Relaxed point defects in InLiSeS15Mg14 (Amm2)

Each is one defect in a periodic cell, named by the atoms that it adds and removes. Nearby atoms may have rearranged, and its site needn't be the most stable one. Unless it was free, the lattice is the bulk crystal's, which may come from another functional.

One Se vacancy (In2Li2Mg28S30Se, charge +2), loosely relaxed in r2SCAN:
63
Lattice="0 0 10.4451 -7.4149 7.4101 5.2226 -7.4149 -7.4101 5.2226" pbc="T T T"
S -3.622 0.005 2.6
Mg -7.411 -3.61 5.225
Mg -3.675 -3.59 5.229
S -5.522 -1.877 5.239
S -1.837 -1.826 5.156
Mg -3.711 0.004 5.22
S -1.838 1.831 5.151
S -5.525 1.885 5.241
Mg -7.409 3.624 5.232
Mg -3.676 3.596 5.225
S -5.619 -5.596 5.312
Li -7.411 0.005 5.307
Li -0.003 0.004 5.34
S -5.612 5.602 5.322
S -7.411 -3.773 7.832
S -3.637 -3.627 7.842
Mg -9.285 -1.836 7.801
Mg -5.541 -1.834 7.801
Mg -1.835 -1.834 7.758
Mg -9.286 1.839 7.802
Mg -5.541 1.839 7.802
S -3.639 3.635 7.838
S -7.413 3.772 7.845
Mg -9.456 -5.357 7.871
Mg -5.368 -5.359 7.87
S -7.414 0.006 7.896
S -3.667 0.002 7.856
Mg -9.452 5.366 7.877
Mg -5.373 5.367 7.876
Mg -7.412 -3.772 10.442
S -9.303 -1.891 10.437
S -5.519 -1.891 10.438
In -7.412 0.001 10.426
S -9.306 1.895 10.446
S -5.517 1.894 10.446
Mg -7.411 3.776 10.449
Mg -11.112 0.002 10.454
Mg -3.712 0.001 10.454
Mg -9.252 -5.571 12.975
S -11.199 0.004 13.045
S -7.412 -3.75 13.058
Mg -9.289 -1.909 13.106
Mg -5.533 -1.911 13.106
Se -7.408 -0.001 13.052
Mg -9.288 1.912 13.108
Mg -5.535 1.916 13.109
S -7.413 3.753 13.065
S -12.987 -1.825 15.602
S -12.987 1.831 15.594
Mg -11.149 -3.588 15.676
S -9.3 -1.876 15.683
Mg -11.112 0.004 15.665
S -9.296 1.886 15.686
Mg -11.149 3.593 15.672
S -9.207 -5.591 15.754
S -9.209 5.602 15.77
Mg -12.986 -1.838 18.203
S -14.822 0.002 18.242
Mg -12.983 1.842 18.191
S -11.186 -3.63 18.287
S -11.158 0.002 18.301
S -11.183 3.637 18.283
In -14.826 0.001 20.707

One In vacancy (InLi2Mg28S30Se2, charge -2, atomic moments summing to 0.6 μB), relaxed in r2SCAN:
63
Lattice="0 0 10.4451 -7.4149 7.4101 5.2226 -7.4149 -7.4101 5.2226" pbc="T T T"
Se 0 0.001 2.553
S -5.483 -5.465 5.246
Mg -7.416 -3.746 5.226
Mg -3.749 -3.646 5.226
S -5.556 -1.853 5.232
S -1.89 -1.877 5.188
Mg -3.71 0.001 5.22
S -5.556 1.853 5.23
S -1.889 1.878 5.191
Mg -3.75 3.645 5.225
Mg -7.415 3.745 5.226
S -5.483 5.466 5.244
Li -7.415 0.002 5.302
Mg -9.324 -5.5 7.811
Mg -5.506 -5.5 7.811
S -7.415 -3.676 7.846
S -3.677 -3.666 7.836
Mg -9.287 -1.859 7.793
Mg -5.543 -1.859 7.794
S -11.116 0 7.842
S -3.714 0 7.842
Mg -9.288 1.86 7.791
Mg -5.542 1.86 7.791
S -7.415 3.675 7.844
S -3.676 3.667 7.835
Mg -9.323 5.499 7.805
Mg -5.506 5.5 7.803
Mg -1.782 -1.78 7.874
S -7.416 0.002 7.874
Mg -1.781 1.778 7.873
Mg -7.415 -3.786 10.445
S -9.279 -1.869 10.433
S -5.55 -1.869 10.434
Mg -11.25 0.001 10.45
In -7.414 -0.003 10.42
S -9.277 1.867 10.434
S -5.553 1.867 10.434
Mg -7.415 3.786 10.443
Mg -3.58 0.001 10.45
Li -7.416 7.402 10.609
S -7.415 -3.71 13.047
S -11.104 0.001 13.05
S -7.415 3.708 13.046
S -7.415 7.409 13.022
Mg -9.315 -1.912 13.102
Mg -5.516 -1.911 13.101
Se -7.416 -0.001 13.06
S -3.726 0 13.051
Mg -9.315 1.911 13.1
Mg -5.515 1.91 13.101
S -12.941 -1.877 15.633
S -12.941 1.877 15.634
S -9.348 -5.465 15.691
Mg -11.08 -3.646 15.672
S -9.276 -1.852 15.677
Mg -11.121 0 15.665
S -9.274 1.853 15.674
Mg -11.08 3.646 15.67
S -9.346 5.467 15.692
S -11.154 -3.667 18.281
Mg -13.048 -1.779 18.319
Mg -13.049 1.778 18.317
S -11.154 3.667 18.279

One interstitial S atom (In2Li2Mg28S31Se2, charge -2), loosely relaxed in r2SCAN:
65
Lattice="0 0 10.4451 -7.4149 7.4101 5.2226 -7.4149 -7.4101 5.2226" pbc="T T T"
Mg -7.386 -3.667 5.24
Mg -3.687 -3.618 5.224
S -5.527 -1.857 5.216
Mg -3.645 -0.005 5.239
S -5.529 1.849 5.209
Mg -3.689 3.609 5.223
Mg -7.387 3.66 5.227
Li -7.389 -0.005 5.292
S -0.961 -0.005 7.659
S -11.054 -3.743 7.83
S -7.386 -3.671 7.833
Mg -9.202 -1.854 7.785
Mg -5.571 -1.851 7.785
S -10.905 0 7.841
S -7.385 -0.003 7.829
S -3.85 -0.004 7.838
Mg -9.201 1.849 7.78
Mg -5.569 1.844 7.78
S -11.054 3.732 7.832
S -7.386 3.671 7.825
Mg -9.257 -5.544 7.861
Mg -9.258 5.54 7.854
S -9.316 -5.464 10.406
Mg -7.396 -3.789 10.431
Mg -11.134 -0.003 10.419
In -7.389 -0.002 10.41
Mg -3.649 -0.005 10.421
S -9.246 1.863 10.45
Mg -7.396 3.78 10.43
S -9.317 5.457 10.406
S -5.469 5.463 10.412
S -12.79 -2.011 10.467
S -9.246 -1.87 10.452
S -5.536 -1.875 10.453
S -5.534 1.866 10.451
S -12.786 2.006 10.492
S -11.084 -0.007 13.046
S -3.687 -0.006 13.04
Mg -9.387 -5.318 13.091
Mg -5.392 -5.298 13.076
S -11.138 -3.677 13.059
S -7.387 -3.717 13.065
Mg -12.936 -1.866 13.07
Mg -9.297 -1.863 13.098
Mg -5.476 -1.859 13.101
Se -7.388 -0.005 13.09
Mg -5.477 1.848 13.093
Mg -12.938 1.86 13.076
Mg -9.298 1.855 13.09
S -11.142 3.665 13.058
S -7.386 3.704 13.053
Mg -9.389 5.304 13.086
Mg -5.394 5.282 13.073
Se -14.811 0 13.272
S -12.884 1.939 15.633
S -9.406 -5.411 15.712
Mg -11.093 -3.617 15.668
S -9.252 -1.86 15.659
Mg -11.118 -0.006 15.689
S -9.254 1.852 15.654
Mg -11.093 3.613 15.667
S -9.403 5.403 15.687
Li -14.725 0.007 15.819
S -13.763 -0.008 18.154
In -14.8 0.002 20.845

One interstitial S atom (In2Li2Mg28S31Se2, charge -1, atomic moments summing to 0.6 μB), loosely relaxed in r2SCAN:
65
Lattice="0 0 10.4451 -7.4149 7.4101 5.2226 -7.4149 -7.4101 5.2226" pbc="T T T"
S -3.683 -0.006 2.6
Mg -7.385 -3.645 5.24
Mg -3.694 -3.63 5.222
S -5.52 -1.864 5.214
Mg -3.652 -0.005 5.246
S -5.52 1.856 5.209
Mg -7.386 3.637 5.235
Mg -3.694 3.623 5.219
Li -7.386 -0.005 5.294
S -0.988 -0.004 7.731
S -11.054 -3.745 7.829
S -7.388 -3.672 7.839
Mg -9.207 -1.854 7.788
Mg -5.567 -1.854 7.786
S -3.851 -0.004 7.847
Mg -9.206 1.847 7.785
Mg -5.567 1.846 7.782
S -11.053 3.736 7.831
S -7.386 3.667 7.835
Mg -9.262 -5.534 7.863
S -10.919 -0.002 7.854
S -7.386 -0.004 7.854
Mg -9.261 5.527 7.861
S -9.304 -5.479 10.404
Mg -7.39 -3.779 10.432
Mg -11.121 -0.004 10.43
In -7.388 -0.002 10.414
Mg -3.654 -0.004 10.427
Mg -7.391 3.772 10.432
S -9.306 5.47 10.407
S -12.852 -1.969 10.473
S -9.249 -1.874 10.452
S -5.525 -1.875 10.45
S -9.251 1.866 10.453
S -5.524 1.867 10.451
S -12.85 1.962 10.488
Mg -9.375 -5.292 13.041
Mg -5.4 -5.288 13.033
S -11.091 -0.005 13.05
Mg -9.376 5.284 13.043
Mg -5.401 5.278 13.036
S -11.137 -3.674 13.06
S -7.386 -3.708 13.063
Mg -12.929 -1.882 13.083
Mg -9.298 -1.856 13.099
Mg -5.476 -1.855 13.098
Se -7.388 -0.005 13.07
Mg -9.298 1.847 13.094
Mg -5.476 1.845 13.093
Mg -12.929 1.876 13.085
S -11.137 3.664 13.058
S -7.387 3.699 13.055
Se -14.804 -0.001 13.163
S -12.892 -1.93 15.636
S -12.893 1.921 15.633
S -9.332 -5.455 15.703
Mg -11.083 -3.63 15.667
S -9.256 -1.866 15.66
Mg -11.113 -0.005 15.696
S -9.257 1.859 15.656
Mg -11.085 3.623 15.664
S -9.332 5.446 15.689
Li -14.771 0.001 15.818
S -13.777 -0.006 18.226
In -14.797 0 20.859

One interstitial Se atom (In2Li2Mg28S30Se3, charge -2), relaxed in r2SCAN:
65
Lattice="0 0 10.4451 -7.4149 7.4101 5.2226 -7.4149 -7.4101 5.2226" pbc="T T T"
S -3.672 -0.007 2.601
Mg -7.382 -3.659 5.244
Mg -3.681 -3.615 5.228
S -5.523 -1.855 5.208
S -5.526 1.848 5.205
Mg -3.682 3.607 5.226
Mg -7.384 3.653 5.231
Li -7.38 -0.004 5.291
Mg -3.653 -0.004 5.269
Li -0.12 0.004 5.325
S -1.149 -0.005 7.716
S -11.02 -3.775 7.836
S -7.386 -3.665 7.83
Mg -9.21 -1.85 7.782
Mg -5.578 -1.857 7.784
S -10.917 -0.003 7.837
S -7.404 -0.005 7.833
S -3.927 -0.004 7.849
Mg -9.21 1.842 7.777
Mg -5.578 1.849 7.78
S -7.385 3.665 7.821
S -11.021 3.764 7.836
Mg -9.23 5.558 7.847
Mg -9.231 -5.561 7.855
S -9.296 -5.467 10.406
Mg -7.37 -3.78 10.427
Mg -11.129 -0.005 10.415
In -7.383 -0.005 10.412
Mg -3.636 -0.004 10.408
Mg -7.371 3.773 10.425
S -5.437 5.434 10.392
S -9.299 5.461 10.407
S -12.786 -2.014 10.472
S -9.234 -1.874 10.454
S -5.532 -1.871 10.462
S -9.235 1.866 10.456
S -5.534 1.86 10.463
S -12.781 2.007 10.5
S -11.142 -3.665 13.048
S -11.086 -0.007 13.037
S -11.142 3.656 13.046
Mg -9.367 -5.244 13.095
Mg -5.379 -5.223 13.123
S -7.383 -3.692 13.067
Mg -12.935 -1.867 13.073
Mg -9.3 -1.846 13.1
Mg -5.464 -1.838 13.098
Se -7.386 -0.001 13.087
Mg -9.304 1.838 13.095
Mg -5.461 1.829 13.094
Mg -12.934 1.865 13.083
S -7.384 3.678 13.052
Mg -9.367 5.233 13.092
Mg -5.379 5.207 13.112
Se -14.783 0.004 13.274
S -12.854 1.968 15.614
S -9.389 -5.41 15.722
Mg -11.07 -3.629 15.666
S -9.239 -1.855 15.657
Mg -11.126 -0.004 15.685
S -9.241 1.849 15.654
Mg -11.073 3.621 15.662
S -9.389 5.4 15.695
Se -13.804 -0.009 18.052
In -14.799 -0.001 20.849

One interstitial Se atom (In2Li2Mg28S30Se3, charge -1, atomic moments summing to 0.6 μB), relaxed in r2SCAN:
65
Lattice="0 0 10.4451 -7.4149 7.4101 5.2226 -7.4149 -7.4101 5.2226" pbc="T T T"
S -3.66 -0.006 2.594
Mg -7.375 -3.637 5.244
Mg -3.691 -3.63 5.223
S -5.515 -1.863 5.204
S -5.516 1.856 5.203
Mg -7.375 3.63 5.237
Mg -3.69 3.622 5.22
Li -7.379 -0.005 5.293
Mg -3.659 -0.004 5.266
Li -0.12 -0.001 5.331
S -1.208 -0.004 7.721
S -11.021 -3.771 7.826
S -7.382 -3.669 7.835
Mg -5.578 -1.861 7.781
Mg -9.215 -1.849 7.79
S -3.94 -0.004 7.847
Mg -9.214 1.84 7.789
Mg -5.579 1.853 7.78
S -7.382 3.665 7.829
S -11.02 3.763 7.827
Mg -9.239 -5.544 7.859
S -10.942 -0.003 7.852
S -7.409 -0.005 7.854
Mg -9.238 5.539 7.856
S -9.293 -5.471 10.398
Mg -7.373 -3.773 10.427
In -14.786 -0.001 10.427
Mg -11.108 -0.004 10.43
In -7.382 -0.004 10.413
Mg -3.647 -0.004 10.403
Mg -7.374 3.766 10.425
S -9.295 5.463 10.399
S -12.839 -1.974 10.486
S -9.241 -1.88 10.456
S -5.522 -1.878 10.46
S -9.242 1.87 10.459
S -5.522 1.868 10.463
S -12.839 1.966 10.502
Mg -9.347 -5.216 13.048
S -11.094 -0.006 13.046
Mg -5.38 -5.218 13.056
S -11.139 -3.661 13.056
S -7.377 -3.681 13.063
Mg -12.924 -1.882 13.093
Mg -9.298 -1.837 13.103
Mg -5.458 -1.834 13.096
Se -7.381 -0.003 13.068
Mg -9.3 1.829 13.1
Mg -5.456 1.825 13.095
Mg -12.923 1.877 13.097
S -11.139 3.653 13.053
S -7.378 3.669 13.052
Mg -9.347 5.208 13.051
Mg -5.382 5.207 13.058
Se -14.782 0 13.161
S -12.872 -1.948 15.636
S -12.872 1.941 15.636
S -9.307 -5.46 15.709
Mg -11.065 -3.638 15.663
S -9.247 -1.862 15.662
Mg -11.119 -0.004 15.695
S -9.247 1.855 15.66
Mg -11.065 3.631 15.659
S -9.307 5.451 15.693
Se -13.846 -0.005 18.204

One interstitial Mg atom (In2Li2Mg29S30Se2, charge +2), loosely relaxed in r2SCAN:
65
Lattice="0 0 10.4451 -7.4149 7.4101 5.2226 -7.4149 -7.4101 5.2226" pbc="T T T"
S -3.668 -0.005 2.616
Li -0.798 -0.005 4.97
Mg -7.386 -3.633 5.247
S -5.537 -1.879 5.234
Mg -3.796 -0.002 5.244
S -5.537 1.873 5.235
Mg -7.384 3.628 5.249
In -7.409 7.405 5.232
Mg -3.717 -3.618 5.261
Li -7.292 -0.004 5.311
Mg -3.716 3.61 5.258
S -11.071 -3.749 7.847
S -7.398 -3.706 7.845
Mg -9.236 -1.897 7.795
Mg -5.554 -1.857 7.807
Mg -1.894 -1.879 7.803
Mg -9.236 1.892 7.795
Mg -5.553 1.852 7.806
Mg -1.895 1.875 7.801
S -11.071 3.742 7.848
S -7.399 3.699 7.847
Mg -9.282 -5.52 7.875
Mg -5.498 -5.485 7.889
S -7.45 0.001 7.886
S -3.722 -0.003 7.851
S -0.07 0 7.856
Mg -9.281 5.511 7.878
Mg -5.5 5.478 7.892
Mg -7.446 -3.721 10.445
S -9.325 -1.873 10.406
S -5.53 -1.874 10.442
In -7.397 -0.007 10.421
S -9.32 1.865 10.41
S -5.534 1.867 10.447
Mg -7.445 3.716 10.446
S -9.326 -5.488 10.468
S -5.507 -5.389 10.452
S -12.944 -1.866 10.466
Mg -11.099 -0.003 10.463
Mg -3.715 -0.002 10.451
S -12.946 1.86 10.464
S -5.507 5.385 10.454
S -9.328 5.48 10.472
Se -7.428 -0.003 13.049
S -11.11 -3.71 13.076
S -7.417 -3.702 13.062
Mg -9.291 -1.923 13.073
Mg -5.502 -1.852 13.098
Se -14.771 -0.003 13.106
S -11.104 -0.005 13.076
Mg -5.501 1.844 13.099
Mg -9.294 1.914 13.072
S -11.11 3.706 13.075
S -7.418 3.694 13.065
Mg -5.5 -5.245 13.209
Mg -5.499 5.24 13.211
Mg -10.635 -0.002 15.521
S -9.246 -5.558 15.664
Mg -11.053 -3.699 15.682
S -9.234 -1.932 15.685
S -9.231 1.926 15.685
Mg -11.051 3.691 15.679
S -9.248 5.55 15.664
Mg -13.234 -0.002 16.67
S -11.258 -0.005 18.166

One interstitial Mg atom (In2Li2Mg29S30Se2, charge +1, atomic moments summing to 0.6 μB), relaxed in r2SCAN:
65
Lattice="0 0 10.4451 -7.4149 7.4101 5.2226 -7.4149 -7.4101 5.2226" pbc="T T T"
S -3.649 -0.005 2.585
Mg -3.968 -0.003 5.072
Mg -3.664 -3.651 5.228
Mg -7.366 -3.649 5.246
S -5.509 -1.906 5.233
S -5.51 1.899 5.231
Mg -7.366 3.643 5.24
Mg -3.665 3.645 5.225
Li -7.448 -0.002 5.306
Li -1.835 -0.003 6.473
S -11.059 -3.704 7.842
S -7.355 -3.704 7.848
Mg -9.21 -1.855 7.803
Mg -5.511 -1.866 7.8
S -11.067 -0.002 7.839
S -3.638 -0.001 7.816
Mg -9.211 1.849 7.802
Mg -5.511 1.859 7.799
S -11.059 3.698 7.842
S -7.355 3.7 7.846
Mg -9.259 -5.5 7.868
S -7.35 -0.003 7.868
Mg -9.257 5.497 7.867
Mg -7.352 -3.723 10.442
S -12.862 -1.912 10.424
S -9.232 -1.881 10.439
S -5.47 -1.884 10.427
In -14.754 -0.003 10.392
Mg -11.066 -0.003 10.445
In -7.357 -0.004 10.42
Mg -3.654 -0.004 10.435
S -12.861 1.906 10.439
S -9.231 1.875 10.442
S -5.473 1.877 10.43
Mg -7.352 3.717 10.443
S -9.224 -5.541 10.474
S -9.224 5.535 10.474
Mg -12.876 -1.897 13.048
S -11.084 -3.687 13.06
S -7.338 -3.704 13.053
Mg -9.258 -1.866 13.098
Mg -5.462 -1.908 13.077
Se -14.789 0.001 13.123
S -11.073 -0.005 13.051
Se -7.345 -0.003 13.067
Mg -12.874 1.893 13.05
Mg -9.26 1.859 13.097
Mg -5.46 1.901 13.076
S -11.083 3.682 13.061
S -7.337 3.69 13.051
Mg -9.225 -5.329 13.185
Mg -9.221 5.319 13.179
Mg -14.467 -0.005 15.645
S -9.275 -5.507 15.693
Mg -11.037 -3.644 15.69
S -12.869 -1.891 15.681
S -9.228 -1.875 15.68
Mg -10.976 -0.002 15.67
S -12.87 1.883 15.681
S -9.227 1.869 15.679
Mg -11.037 3.637 15.687
S -9.274 5.5 15.679
S -14.778 -0.009 18.156
Mg -12.881 -1.881 18.277
Mg -12.882 1.872 18.28

One interstitial In atom (In3Li2Mg28S30Se2, charge +3), relaxed in r2SCAN:
65
Lattice="0 0 10.4451 -7.4149 7.4101 5.2226 -7.4149 -7.4101 5.2226" pbc="T T T"
Mg -1.894 1.817 2.601
Mg -3.814 -3.748 5.201
S -5.543 -1.923 5.208
Mg -3.788 -0.024 5.183
S -5.571 1.832 5.172
S -1.94 1.833 5.211
Mg -3.72 3.558 5.222
S -5.582 5.444 5.205
Li -7.417 -0.102 5.261
Mg -9.302 1.753 7.717
Mg -5.531 1.754 7.717
S -7.416 -3.79 7.827
Mg -9.229 -1.937 7.758
Mg -5.602 -1.937 7.758
S -3.727 -0.066 7.82
Mg -1.888 1.854 7.774
S -11.105 3.621 7.821
S -7.416 3.616 7.788
S -3.726 3.621 7.822
Mg -9.365 5.447 7.816
Mg -5.467 5.447 7.817
Se -7.416 7.265 7.822
S -7.416 -0.047 7.876
Mg -2.18 -1.989 7.958
Li -7.417 -6.576 10.002
In -7.416 3.371 10.298
Mg -7.416 -3.738 10.447
S -9.324 -1.953 10.403
S -5.508 -1.953 10.404
In -7.416 -0.192 10.392
Mg -11.165 -0.117 10.432
Mg -3.667 -0.116 10.432
S -12.969 1.783 10.417
S -9.349 1.767 10.418
S -5.483 1.767 10.416
S -1.862 1.783 10.418
S -9.392 5.421 10.407
S -5.438 5.421 10.406
Mg -7.414 5.984 11.433
S -7.413 3.881 12.906
S -7.416 -3.733 13.029
S -11.134 -0.086 13.011
S -3.698 -0.086 13.012
Se -7.416 0.006 12.991
Mg -12.937 1.818 13.046
S -11.162 3.589 13.025
S -3.669 3.589 13.025
S -7.417 -7.288 13.116
Mg -9.304 -1.961 13.086
Mg -5.527 -1.962 13.086
Mg -9.391 1.768 13.076
Mg -5.442 1.769 13.076
Mg -11.017 -3.748 15.647
Mg -7.416 -3.68 15.64
Mg -11.045 -0.024 15.628
S -9.26 1.832 15.618
Mg -7.416 3.547 15.597
S -9.249 5.445 15.649
In -7.416 7.358 15.65
S -9.288 -1.923 15.654
S -12.892 1.833 15.656
Mg -11.112 3.558 15.666
Mg -12.944 1.853 18.219
S -11.107 -0.067 18.266
Mg -12.65 -1.992 18.407

One interstitial In atom (In3Li2Mg28S30Se2, charge +1), loosely relaxed in r2SCAN:
65
Lattice="0 0 10.4451 -7.4149 7.4101 5.2226 -7.4149 -7.4101 5.2226" pbc="T T T"
S -3.625 -0.003 2.681
Li -1.809 -0.004 4.086
Mg -7.369 3.637 5.242
Mg -3.699 -3.662 5.263
Mg -7.366 -3.643 5.254
S -5.53 -1.893 5.278
Li -7.404 -0.003 5.34
S -5.533 1.885 5.273
Mg -3.7 3.658 5.259
Mg -3.976 -0.002 5.405
Mg -9.258 -5.313 7.763
Mg -9.214 -1.826 7.842
Mg -9.214 1.823 7.833
Mg -9.257 5.306 7.759
S -11.078 -3.676 7.867
S -7.349 -3.691 7.89
Mg -5.514 -1.866 7.862
S -11.081 -0.002 7.87
S -7.354 -0.003 7.915
S -3.666 -0.002 7.897
Mg -5.515 1.861 7.858
S -11.081 3.671 7.872
S -7.347 3.684 7.876
S -9.319 -5.469 10.483
Mg -7.363 -3.718 10.495
S -12.846 -1.926 10.473
S -9.218 -1.873 10.475
S -5.482 -1.875 10.486
In -14.758 -0.004 10.46
Mg -11.056 -0.007 10.491
In -7.357 -0.003 10.465
Mg -3.659 -0.003 10.507
S -12.841 1.919 10.491
S -9.227 1.867 10.472
S -5.484 1.866 10.486
Mg -7.364 3.709 10.481
S -9.318 5.457 10.46
Mg -9.247 -5.534 13.064
S -11.059 -3.732 13.092
S -7.358 -3.739 13.09
Mg -12.825 -1.944 13.086
Mg -9.25 -1.9 13.139
Mg -5.468 -1.909 13.14
Se -14.759 -0.008 13.087
S -11.071 -0.002 13.098
Se -7.351 -0.005 13.1
Mg -12.827 1.937 13.093
Mg -9.248 1.894 13.131
Mg -5.467 1.903 13.134
S -11.057 3.724 13.094
S -7.355 3.736 13.078
Mg -9.246 5.529 13.055
S -9.295 -5.484 15.692
Mg -11.009 -3.664 15.693
S -12.813 -1.953 15.696
S -9.215 -1.873 15.722
Mg -10.94 -0.002 15.699
S -12.816 1.944 15.719
S -9.215 1.867 15.712
Mg -11.01 3.655 15.694
S -9.297 5.477 15.674
In -14.481 -0.004 15.838
Mg -12.87 -1.897 18.336
Mg -12.873 1.893 18.343
S -14.765 -0.001 18.372

One interstitial In atom (In3Li2Mg28S30Se2, charge +2, atomic moments summing to 0.6 μB), loosely relaxed in r2SCAN:
65
Lattice="0 0 10.4451 -7.4149 7.4101 5.2226 -7.4149 -7.4101 5.2226" pbc="T T T"
S -3.642 -0.002 2.666
Li -1.865 -0.004 4.025
Mg -7.363 -3.629 5.248
Mg -7.364 3.624 5.244
Mg -3.684 -3.661 5.263
S -5.513 -1.904 5.277
Li -7.408 -0.003 5.34
S -5.514 1.897 5.274
Mg -3.683 3.655 5.262
Mg -3.988 -0.002 5.414
Mg -9.244 -5.301 7.754
Mg -9.217 -1.827 7.839
Mg -9.217 1.821 7.837
Mg -9.243 5.294 7.755
S -11.075 -3.685 7.872
S -7.342 -3.689 7.884
Mg -5.507 -1.867 7.863
S -11.089 -0.003 7.875
S -7.352 -0.002 7.93
S -3.654 -0.003 7.897
Mg -5.508 1.861 7.861
S -11.075 3.679 7.872
S -7.341 3.682 7.881
S -9.257 -5.52 10.479
Mg -7.358 -3.699 10.491
S -12.888 -1.893 10.48
S -9.234 -1.882 10.472
S -5.47 -1.885 10.487
In -14.749 -0.004 10.468
Mg -11.051 -0.003 10.495
In -7.356 -0.002 10.469
Mg -3.667 -0.003 10.501
S -12.889 1.887 10.487
S -9.237 1.877 10.474
S -5.47 1.879 10.488
Mg -7.359 3.691 10.488
S -9.256 5.511 10.472
Mg -9.252 -5.524 13.068
S -11.057 -3.723 13.092
S -7.359 -3.744 13.086
Mg -12.829 -1.941 13.09
Mg -9.248 -1.897 13.137
Mg -5.476 -1.913 13.139
Se -14.765 -0.004 13.115
S -11.079 -0.003 13.101
Se -7.353 -0.006 13.09
Mg -12.829 1.935 13.092
Mg -9.247 1.89 13.134
Mg -5.477 1.906 13.136
S -11.056 3.716 13.092
S -7.359 3.739 13.083
Mg -9.251 5.518 13.068
S -9.245 -5.52 15.685
Mg -11.015 -3.666 15.694
S -12.859 -1.908 15.71
S -9.225 -1.885 15.718
Mg -10.935 -0.004 15.701
S -12.859 1.9 15.718
S -9.226 1.878 15.715
Mg -11.016 3.66 15.692
S -9.247 5.513 15.68
In -14.512 -0.005 15.835
Mg -12.867 -1.904 18.339
S -14.777 -0.003 18.346
Mg -12.869 1.898 18.34

S in place of one Li atom (In2LiMg28S31Se2, charge +1), loosely relaxed in r2SCAN:
64
Lattice="0 0 10.4451 -7.4149 7.4101 5.2226 -7.4149 -7.4101 5.2226" pbc="T T T"
S -3.702 -0.002 2.631
S -5.533 -5.526 5.228
Mg -3.853 -3.783 5.231
S -5.527 -1.899 5.238
S -1.773 -1.667 5.22
Mg -3.909 -0.006 5.225
S -5.53 1.885 5.233
Mg -3.854 3.767 5.225
S -5.533 5.513 5.214
Li -7.475 -0.005 5.306
S -0.506 -0.009 5.269
S -1.77 1.656 5.255
Se -7.416 7.404 7.696
Mg -9.31 -5.513 7.779
Mg -9.272 -1.867 7.801
Mg -5.55 -1.868 7.812
S -3.701 -0.009 7.829
Mg -9.272 1.855 7.798
Mg -5.551 1.855 7.806
S -7.408 3.692 7.844
S -3.679 3.666 7.786
Mg -9.306 5.504 7.774
S -11.102 -3.72 7.89
S -7.41 -3.709 7.854
S -11.115 -0.007 7.87
S -7.414 -0.004 7.897
Mg -1.852 1.847 7.906
S -11.097 3.714 7.897
S -9.273 -1.952 10.44
S -5.522 -1.871 10.441
S -1.944 -1.938 10.442
In -7.408 -0.007 10.424
S -9.273 1.94 10.446
S -5.524 1.859 10.441
Mg -7.312 3.711 10.445
S -5.515 5.51 10.439
Mg -7.311 -3.725 10.457
Mg -11.134 -0.006 10.456
Mg -3.706 -0.005 10.456
S -1.944 1.926 10.45
S -11.111 -0.006 13.034
Se -7.411 -0.007 13.043
S -11.098 3.727 13.01
S -7.41 3.725 13.049
S -7.409 -3.733 13.059
Mg -12.923 -1.9 13.095
Mg -9.306 -1.909 13.109
Mg -5.513 -1.909 13.099
Mg -12.923 1.886 13.106
Mg -9.308 1.897 13.105
Mg -5.514 1.899 13.092
Mg -9.271 5.549 13.123
S -7.419 7.402 13.274
Mg -11.105 -3.626 15.679
Mg -7.436 -3.649 15.678
S -9.287 -1.866 15.683
Mg -11.129 -0.004 15.67
S -12.924 1.892 15.694
S -9.286 1.856 15.68
Mg -11.105 3.615 15.676
Mg -7.435 3.637 15.671
In -7.418 7.405 15.652
Mg -12.97 -1.848 18.244
Mg -12.971 1.836 18.254

S in place of one Li atom (In2LiMg28S31Se2, charge +3), loosely relaxed in r2SCAN:
64
Lattice="0 0 10.4451 -7.4149 7.4101 5.2226 -7.4149 -7.4101 5.2226" pbc="T T T"
S -3.688 -0.002 2.605
Mg -1.94 1.937 2.613
S -5.609 -5.596 5.244
Mg -3.787 -3.717 5.221
Mg -7.415 -3.611 5.237
S -5.501 -1.899 5.236
S -1.757 -1.744 5.183
Mg -3.782 -0.011 5.225
S -1.742 1.724 5.228
S -5.497 1.884 5.226
Mg -7.412 3.601 5.229
Mg -3.802 3.723 5.215
S -5.612 5.592 5.247
Li -7.412 -0.005 5.304
S -3.687 -3.685 7.835
Mg -9.274 -1.858 7.803
Mg -5.553 -1.858 7.804
Mg -1.863 -1.863 7.806
Mg -9.274 1.844 7.796
Mg -5.554 1.844 7.795
Mg -1.86 1.853 7.819
S -7.413 3.699 7.839
S -3.686 3.675 7.828
Mg -9.349 5.465 7.835
Mg -5.478 5.466 7.832
S -7.413 -3.72 7.852
S -11.144 -0.008 7.859
S -7.414 -0.002 7.912
S -3.685 -0.008 7.859
Se -7.413 -7.407 8.04
S -7.414 -7.404 10.334
S -9.317 -1.929 10.434
S -5.506 -1.93 10.435
In -7.414 -0.003 10.424
S -9.323 1.921 10.443
S -5.511 1.922 10.441
Mg -7.417 3.698 10.445
Mg -7.413 -3.698 10.462
Mg -11.103 -0.006 10.461
Mg -3.726 -0.001 10.46
Se -7.414 -0.008 13.026
Mg -5.55 5.547 13.03
S -7.414 7.403 12.988
S -7.414 -3.74 13.07
Mg -9.303 -1.898 13.102
Mg -5.525 -1.899 13.102
S -11.14 -0.001 13.051
Mg -12.889 1.937 13.059
Mg -9.302 1.892 13.094
Mg -5.526 1.891 13.094
S -7.414 3.74 13.06
S -3.727 3.725 13.058
In -7.413 -7.409 15.458
S -13.071 -1.745 15.627
S -9.217 -5.597 15.688
Mg -11.036 -3.721 15.667
S -9.326 -1.896 15.68
Mg -11.045 -0.008 15.67
S -13.088 1.72 15.673
S -9.33 1.888 15.672
Mg -11.03 3.72 15.66
S -9.216 5.592 15.695
Mg -12.968 1.853 18.264
S -11.143 3.674 18.272
